Relaxed structures: Fd-3m LaNi2(100) on P4132 Nb3Al2C(100)

2 cells of LaNi2(100) on 1 of Nb3Al2C(100), with [010] along [010]; the film is strained by −2.7% and −2.7% in the plane and +3.8% along its normal. The learned potential PET-MAD placed the film on the substrate, for up to three pairs of terminations. DFT then relaxed up to 6 Å on each side of the interface, with the rest of the substrate held and the rest of the film rigid, and the same atoms of each slab alone.

The interface (14 Al, 7 C, 14 La, 21 Nb and 28 Ni atoms), relaxed in r2SCAN+rVV10:
84
Lattice="7.0812 0 0 0 7.0812 0 0 0 38.4" pbc="T T F"
Al 2.221 2.092 6.577
Nb 6.844 0.921 6.801
Nb 0.283 4.331 7.329
Al 4.853 5.972 7.385
C 6.179 2.674 7.768
Nb 2.056 6.737 8.014
Al 3.04 4.046 8.152
Nb 4.442 1.515 8.414
Nb 0.87 2.096 9.107
Al 6.597 6.569 9.206
C 2.661 0.898 9.627
Nb 5.643 3.858 9.6
Al 1.28 4.802 9.995
Nb 3.861 6.193 10.179
Nb 3.236 2.653 10.821
Al 5.806 1.268 10.991
Nb 1.458 0.301 11.393
C 4.431 4.428 11.377
Al 0.497 3.045 11.786
Nb 6.196 5.627 11.953
Nb 2.655 4.994 12.586
Al 4.039 0.498 12.768
Nb 5.004 3.239 13.155
C 0.88 6.185 13.151
Al 2.266 2.269 13.556
Nb 6.768 0.884 13.733
Nb 0.319 4.428 14.352
Al 4.827 5.819 14.537
C 6.202 2.628 14.92
Nb 2.088 6.773 14.924
Al 3.006 4.066 15.32
Nb 4.391 1.471 15.48
Nb 0.87 2.092 16.186
Al 6.645 6.546 16.326
Nb 5.592 3.888 16.595
C 2.59 0.841 16.741
Nb 3.898 6.242 17.22
Al 1.307 4.729 17.283
Nb 3.233 2.605 17.831
Al 5.815 1.344 17.972
C 4.306 4.392 18.283
Nb 1.559 0.398 18.655
Ni 0.931 2.939 19.081
Ni 2.833 5.179 19.326
Ni 4.226 0.2 19.582
La 6.262 5.364 19.577
Ni 6.498 1.378 20.103
La 3.783 2.55 20.682
Ni 2.685 6.912 21.376
Ni 1.18 1.599 21.515
Ni 6.333 3.328 21.65
Ni 4.492 5.128 21.642
La 1.611 4.54 21.906
La 5.664 0.507 22.396
Ni 2.866 1.61 23.361
Ni 4.554 3.332 23.417
Ni 6.342 5.12 23.429
Ni 1.103 6.92 23.425
La 0.279 2.546 24.247
La 3.612 5.955 24.245
Ni 4.599 1.582 25.246
Ni 2.831 3.352 25.248
Ni 1.059 5.123 25.246
Ni 6.372 6.892 25.248
La 1.945 0.697 26.191
La 5.485 4.238 26.191
Ni 6.366 1.577 27.125
Ni 1.06 3.351 27.129
Ni 2.825 5.117 27.125
Ni 4.601 6.892 27.129
La 3.717 2.466 28.04
La 0.176 6.007 28.04
Ni 1.038 1.603 29.021
Ni 6.392 3.328 29.02
Ni 4.579 5.144 29.021
Ni 2.851 6.869 29.02
La 5.487 0.701 29.95
La 1.947 4.242 29.95
Ni 2.814 1.559 30.761
Ni 4.619 3.373 30.772
Ni 6.354 5.099 30.761
Ni 1.079 6.913 30.772
La 0.183 2.475 31.912
La 3.724 6.015 31.912

The strained slab of Fd-3m LaNi2(100) alone (14 La and 28 Ni atoms), relaxed in r2SCAN+rVV10:
42
Lattice="7.0812 0 0 0 7.0812 0 0 0 25.6" pbc="T T F"
Ni 6.376 1.619 6.806
La 3.7 2.493 6.763
Ni 1.035 3.364 6.805
Ni 2.835 5.159 6.806
La 0.16 6.034 6.763
Ni 4.576 6.904 6.805
Ni 1.098 1.56 8.409
Ni 6.313 3.424 8.409
Ni 4.638 5.1 8.409
Ni 2.772 6.965 8.409
La 5.474 0.725 9.231
La 1.933 4.265 9.231
Ni 2.823 1.613 10.233
Ni 4.585 3.375 10.233
Ni 6.363 5.153 10.233
Ni 1.044 6.916 10.233
La 0.164 2.494 11.161
La 3.704 6.035 11.161
Ni 4.589 1.61 12.112
Ni 2.82 3.379 12.114
Ni 1.048 5.15 12.112
Ni 6.361 6.92 12.114
La 1.934 0.725 13.057
La 5.474 4.265 13.057
Ni 6.355 1.604 13.991
Ni 1.05 3.378 13.995
Ni 2.814 5.145 13.991
Ni 4.59 6.919 13.995
La 3.706 2.494 14.906
La 0.165 6.034 14.906
Ni 1.027 1.631 15.887
Ni 6.381 3.355 15.887
Ni 4.568 5.171 15.887
Ni 2.84 6.896 15.887
La 5.476 0.728 16.817
La 1.936 4.269 16.817
Ni 2.803 1.586 17.628
Ni 4.608 3.4 17.638
Ni 6.344 5.127 17.628
Ni 1.068 6.941 17.638
La 0.172 2.502 18.779
La 3.713 6.043 18.779

The interface (14 Al, 7 C, 14 La, 21 Nb and 28 Ni atoms), relaxed in r2SCAN+rVV10:
84
Lattice="7.0812 0 0 0 7.0812 0 0 0 40.32" pbc="T T F"
Nb 3.408 2.703 7.298
Al 5.87 1.227 7.393
C 4.397 4.335 7.793
Nb 1.447 0.398 7.975
Al 0.618 3.098 8.046
Nb 6.031 5.552 8.295
Nb 2.674 5.018 8.935
Al 4.022 0.495 9.1
C 0.828 6.151 9.432
Nb 5.003 3.198 9.584
Al 2.272 2.285 9.912
Nb 6.771 0.871 10.103
Nb 0.309 4.458 10.687
Al 4.804 5.825 10.878
C 6.231 2.649 11.289
Nb 2.072 6.78 11.262
Al 3.035 4.059 11.661
Nb 4.43 1.459 11.876
Nb 0.885 2.087 12.478
Al 6.583 6.583 12.66
C 2.655 0.885 13.047
Nb 5.627 3.857 13.047
Al 1.272 4.813 13.434
Nb 3.855 6.201 13.604
Nb 3.224 2.656 14.255
Al 5.822 1.27 14.44
Nb 1.463 0.308 14.834
C 4.421 4.434 14.797
Al 0.514 3.031 15.23
Nb 6.206 5.603 15.388
Nb 2.672 4.995 16.019
Al 4.037 0.509 16.194
Nb 4.985 3.222 16.552
C 0.882 6.166 16.592
Al 2.283 2.278 17.066
Nb 6.742 0.84 17.159
Nb 0.26 4.452 17.851
Al 4.835 5.818 17.933
C 6.182 2.64 18.292
Nb 2.122 6.773 18.279
Al 2.993 4.088 18.838
Nb 4.457 1.477 18.933
Ni 6.658 6.32 19.445
Ni 5.345 3.837 19.539
La 0.843 1.996 20.009
Ni 1.635 5.505 20.445
La 4.371 6.058 20.99
Ni 3.505 3.619 21.342
Ni 5.435 1.796 21.522
Ni 0.081 0.024 21.698
La 6.834 4.332 22.015
La 2.791 1.178 22.262
Ni 0.241 1.826 23.415
Ni 5.526 0.067 23.485
Ni 2.059 3.555 23.451
Ni 3.86 5.308 23.527
La 1.213 6.228 24.23
La 4.78 2.764 24.255
Ni 3.785 0.1 25.236
Ni 0.284 3.62 25.241
Ni 5.644 5.375 25.226
Ni 2.047 1.811 25.258
La 6.479 0.937 26.216
La 2.938 4.478 26.216
Ni 2.07 0.064 27.133
Ni 3.809 1.805 27.132
Ni 5.611 3.604 27.133
Ni 0.269 5.345 27.132
La 1.173 2.704 28.142
La 4.713 6.245 28.142
Ni 0.327 0.009 28.914
Ni 5.55 1.865 28.925
Ni 3.867 3.549 28.914
Ni 2.009 5.406 28.925
Ni 5.643 0.085 30.589
La 2.947 0.906 30.638
Ni 0.25 1.771 30.595
Ni 2.102 3.625 30.589
La 6.487 4.446 30.638
Ni 3.79 5.311 30.595
Ni 1.315 2.559 32.547
Ni 4.856 6.1 32.547
La 6.353 1.027 33.032
La 2.812 4.568 33.032

The strained slab of Fd-3m LaNi2(100) alone (14 La and 28 Ni atoms), relaxed in r2SCAN+rVV10:
42
Lattice="7.0812 0 0 0 7.0812 0 0 0 26.88" pbc="T T F"
La 0.995 2.508 6.934
Ni 5.565 3.387 6.918
Ni 0.244 5.145 6.941
La 4.687 5.891 6.926
Ni 2.101 5.172 8.441
Ni 0.268 7.005 8.439
Ni 5.606 1.58 8.461
Ni 3.756 3.429 8.46
La 2.971 0.786 9.084
La 6.492 4.313 9.414
Ni 0.309 1.668 10.223
Ni 2.033 3.402 10.232
Ni 3.844 5.213 10.224
Ni 5.579 6.938 10.232
La 4.65 2.48 11.216
La 1.257 6.168 11.19
Ni 2.054 1.664 12.114
Ni 0.293 3.428 12.144
Ni 5.603 5.199 12.143
Ni 3.839 6.96 12.115
La 6.485 0.774 13.1
La 2.945 4.314 13.1
Ni 3.816 1.641 14.015
Ni 5.617 3.441 14.016
Ni 0.275 5.182 14.015
Ni 2.077 6.982 14.016
La 1.179 2.541 15.025
La 4.72 6.082 15.025
Ni 5.556 1.702 15.808
Ni 3.874 3.386 15.798
Ni 2.016 5.242 15.808
Ni 0.333 6.926 15.798
La 2.953 0.742 17.522
Ni 0.256 1.607 17.479
Ni 2.109 3.462 17.472
La 6.494 4.283 17.522
Ni 3.797 5.148 17.479
Ni 5.649 7.003 17.472
Ni 1.322 2.396 19.43
Ni 4.862 5.936 19.43
La 6.36 0.864 19.915
La 2.819 4.404 19.915

The interface (14 Al, 7 C, 14 La, 21 Nb and 28 Ni atoms), relaxed in r2SCAN+rVV10:
84
Lattice="7.0812 0 0 0 7.0812 0 0 0 40.32" pbc="T T F"
Al 2.221 2.092 7.16
Nb 6.844 0.921 7.384
Nb 0.283 4.331 7.912
Al 4.853 5.972 7.968
C 6.179 2.674 8.351
Nb 2.056 6.737 8.598
Al 3.04 4.046 8.735
Nb 4.442 1.515 8.997
Nb 0.87 2.096 9.69
Al 6.597 6.569 9.789
C 2.661 0.898 10.21
Nb 5.643 3.858 10.183
Al 1.28 4.802 10.579
Nb 3.861 6.193 10.763
Nb 3.236 2.653 11.404
Al 5.806 1.268 11.574
Nb 1.458 0.301 11.977
C 4.431 4.428 11.96
Al 0.497 3.045 12.369
Nb 6.196 5.627 12.536
Nb 2.655 4.994 13.169
Al 4.039 0.498 13.351
Nb 5 3.237 13.744
C 0.878 6.185 13.745
Al 2.266 2.261 14.127
Nb 6.763 0.893 14.308
Nb 0.316 4.411 14.935
Al 4.824 5.812 15.114
C 6.191 2.643 15.536
Nb 2.082 6.755 15.532
Al 3.042 4.032 15.88
Nb 4.396 1.45 16.066
Nb 0.918 2.074 16.714
Al 6.596 6.564 16.894
C 2.656 0.857 17.316
Nb 5.594 3.863 17.259
Al 1.264 4.716 17.675
Nb 3.891 6.192 17.78
Nb 3.296 2.532 18.501
Al 5.92 1.378 18.577
Nb 1.484 0.113 18.981
C 4.325 4.47 19.012
Ni 2.672 5.087 19.788
Ni 5.176 3.166 20.061
La 0.878 2.993 20.276
La 5.601 6.099 20.481
Ni 2.703 0.19 21.345
Ni 4.457 1.714 21.729
Ni 0.998 5.422 21.715
Ni 6.262 3.693 22.113
La 3.491 4.307 22.365
La 0.073 0.936 22.535
Ni 2.711 1.773 23.489
Ni 4.545 7.078 23.532
Ni 6.341 5.468 23.646
Ni 1.032 3.613 23.656
La 1.993 6.282 24.442
La 5.372 2.717 24.528
Ni 6.347 0.075 25.443
Ni 1.02 1.811 25.412
Ni 2.804 3.59 25.422
Ni 4.566 5.366 25.419
La 3.694 0.941 26.407
La 0.153 4.481 26.407
Ni 1.024 0.073 27.323
Ni 6.366 1.814 27.324
Ni 4.565 3.614 27.323
Ni 2.826 5.354 27.324
La 1.928 2.714 28.333
La 5.469 6.254 28.333
Ni 2.765 0.013 29.116
Ni 4.623 1.869 29.105
Ni 6.305 3.553 29.116
Ni 1.082 5.41 29.105
Ni 4.546 0.107 30.786
La 0.162 0.972 30.829
Ni 2.858 1.793 30.78
Ni 1.005 3.648 30.786
La 3.702 4.513 30.829
Ni 6.398 5.334 30.78
Ni 2.071 2.859 32.738
Ni 5.611 6.4 32.738
La 3.568 0.85 33.223
La 0.027 4.391 33.223
